Relaxed crystal structures

MgCl2·2H2O (C2/m), relaxed in r2SCAN+rVV10:
{"group": "C2/m", "cell": {"a": 7.2, "b": 8.464, "c": 3.627, "beta": 98.17}, "sites": [["Mg", "2a", 0, 0, 0], ["O", "4g", 0, 0.2385, 0], ["H", "8j", 0.0836, 0.3072, 0.1628], ["Cl", "4i", 0.2451, 0, 0.5536]]}

Mg(ClO4)2 (P21/c), relaxed in r2SCAN+rVV10:
{"group": "P2_1/c", "cell": {"a": 4.817, "b": 8.479, "c": 7.734, "beta": 119.78}, "sites": [["Mg", "2a", 0, 0, 0], ["Cl", "4e", 0.3064, 0.1713, 0.7482], ["O", "4e", 0.0508, 0.1228, 0.7851], ["O", "4e", 0.283, 0.1595, 0.217], ["O", "4e", 0.2891, 0.091, 0.5833], ["O", "4e", 0.3895, 0.6422, 0.5697]]}
